MgCrCo2B4 (Pmmm)

This crystal was modelled from MgCrFe2B4 (Pmmm; itself a constructed crystal) by replacing Fe by Co.

Method
Structure relaxed by PBEsol in the program VASP. Relaxed separately: the hybrid HSE06 (our DFT code), the machine-learned potential SevenNet-0 and the hybrid HISS (our DFT code).

Computing times, on virtual CPUs of a shared AMD EPYC server
Method | k-points | One run
PBEsol (VASP) | 12×12×4 | not given
r2SCAN (GPAW) | 12×12×4 | not given
HISS (our DFT code) | 10×10×3 | 2.7 min on 2 CPUs
HSE06 (our DFT code) | 10×10×3 | 2.6 min on 2 CPUs
RPA@PBEsol (VASP) | n/a | not given
SevenNet-0 | n/a | under 1 s on 1 CPU
PBEsol+DMFT (w2dynamics) | 14×14×6 | not given
One run is the wall time to compute the 8-atom cell from scratch, at fixed geometry with those k-points, plus any analysis of its bands, orbitals and charges, which differs between methods. The RPA's time for a cell covers about twenty starts of its program, on the primitive cell and several k-meshes, which count as one run. DMFT's k-points and times are for primitive cells, which can have fewer atoms, and one run covers its bands and all the iterations of its loop.

The properties listed below are for a state with no moment on Co or Cr. HSE06 tends to make a metal's bands too wide and its moments too large, so a GGA is often nearer to measurement. HISS tends to make a metal's bands too wide and its moments too large, so a GGA is often nearer to measurement. HISS is a doubly range-separated hybrid on PBE, with exact exchange only at middle range. The density of states is a broadened average over interpolated bands, and can be 20% or more from the value at the Fermi level itself.

Structure
The crystal is orthorhombic (Pmmm). Its primitive cell in POSCAR format:
MgCrCo2B4
1.0
2.8394 0 0
0 2.9343 0
0 0 8.4818
B Mg Cr Co
4 1 1 2
Direct
0 0 0.2849
0 0 0.7151
0 0.5 0.3975
0 0.5 0.6025
0 0 0
0.5 0 0.5
0.5 0.5 0.2306
0.5 0.5 0.7694

Properties
Property | Method and value
Formation energy (eV/atom) | PBEsol gives −0.370, HSE06 gives −0.043, SevenNet-0 gives −0.493
Volume per atom (Å³) | PBEsol gives 8.83, HSE06 gives 8.77, SevenNet-0 gives 8.76, HISS gives 8.63
Bulk modulus (GPa) | SevenNet-0 gives 240
Density of states at E_F (states/eV per atom) | PBEsol gives 0.50, HSE06 gives 0.26, HISS gives 0.24
Shear modulus (GPa) | SevenNet-0 gives 85
Debye temperature from elasticity (K) | SevenNet-0 gives 631
Highest phonon at Γ (cm⁻¹) | SevenNet-0 gives 901

It has no band gap in PBEsol, and the states at the Fermi level are mainly Co d and Cr d. It has none in HISS or HSE06 either. Dynamical mean-field theory (PBEsol+DMFT in w2dynamics; U = 7.3 eV and J = 0.88 eV on Co d; U = 4.5 eV and J = 0.7 eV on Cr d) describes the paramagnet at 600 K. Such results depend on U and J. The paramagnet is a Fermi liquid. It has a mass enhancement of 1.3 and no large unscreened d moment.

Stability
At 0 K, PBEsol in our DFT code finds no imaginary vibration at the zone centre. The RPA's numerical error is about 5 meV per atom in a crystal with a clear gap and 15 in one without (40 in a magnetic metal), or at times three times that, so it doesn't resolve smaller differences. Its formation energies count from magnetic elements whose own energies can be 0.1 to 0.2 eV per atom off. In RPA@PBEsol (VASP), at the PBEsol geometry and so with some strain energy, this crystal's formation energy from the elements is −0.234 eV/atom.